Relaxed structures: P42/mnm SnO2(100) on R-3c Ga2O3(10-11)

3 cells of SnO2(100) on 2 of Ga2O3(10-11), with [010] along [1-210]; the film is strained by +4.9% and −2.2% in the plane and −2.0% along its normal. The learned potential PET-MAD placed the film on the substrate, for up to three pairs of terminations. DFT then relaxed up to 6 Å on each side of the interface, with the rest of the substrate held and the rest of the film rigid, and the same atoms of each slab alone.

The strained slab of P42/mnm SnO2(100) alone (48 O and 24 Sn atoms), relaxed in r2SCAN+rVV10:
72
Lattice="4.9855 0 0 0 9.3991 0 0 0 32" pbc="T T F"
O 3.599 0.757 6.78
O 3.599 3.89 6.78
O 3.598 7.023 6.78
Sn 3.025 2.323 7.848
Sn 3.025 5.456 7.848
Sn 3.025 8.589 7.848
O 1.913 0.757 8.729
O 1.913 3.89 8.729
O 1.913 7.023 8.729
O 4.498 2.323 9.259
O 4.498 5.456 9.259
O 4.499 8.589 9.259
Sn 0.473 0.757 10.189
Sn 0.472 3.89 10.189
Sn 0.473 7.023 10.189
O 1.401 2.324 11.136
O 1.401 5.456 11.136
O 1.401 8.589 11.136
O 3.888 0.756 11.557
O 3.888 3.889 11.556
O 3.888 7.022 11.556
Sn 2.966 2.322 12.509
Sn 2.966 5.455 12.509
Sn 2.966 8.588 12.509
O 2.047 0.76 13.466
O 2.047 3.893 13.466
O 2.047 7.026 13.466
O 4.538 2.326 13.881
O 4.538 5.459 13.881
O 4.538 8.592 13.881
Sn 0.474 0.755 14.838
Sn 0.474 3.888 14.838
Sn 0.474 7.021 14.838
O 1.394 2.317 15.795
O 1.394 5.45 15.795
O 1.394 8.584 15.795
O 3.887 0.751 16.211
O 3.887 3.884 16.211
O 3.887 7.017 16.211
Sn 2.966 2.322 17.167
Sn 2.966 5.455 17.167
Sn 2.966 8.588 17.167
O 2.047 0.76 18.125
O 2.047 3.893 18.125
O 2.047 7.026 18.125
O 4.538 2.326 18.54
O 4.538 5.459 18.54
O 4.538 8.592 18.54
Sn 0.474 0.755 19.496
Sn 0.474 3.888 19.496
Sn 0.474 7.021 19.496
O 1.394 2.322 20.449
O 1.394 5.455 20.449
O 1.394 8.588 20.449
O 3.894 0.755 20.874
O 3.894 3.888 20.874
O 3.894 7.021 20.874
Sn 2.964 2.322 21.821
Sn 2.964 5.455 21.821
Sn 2.964 8.588 21.821
O 2.01 0.756 22.753
O 2.01 3.889 22.753
O 2.01 7.022 22.753
O 4.41 2.322 23.279
O 4.41 5.455 23.279
O 4.41 8.588 23.279
Sn 0.527 0.756 24.163
Sn 0.527 3.889 24.163
Sn 0.527 7.022 24.163
O 1.099 2.322 25.232
O 1.099 5.455 25.232
O 1.099 8.588 25.232
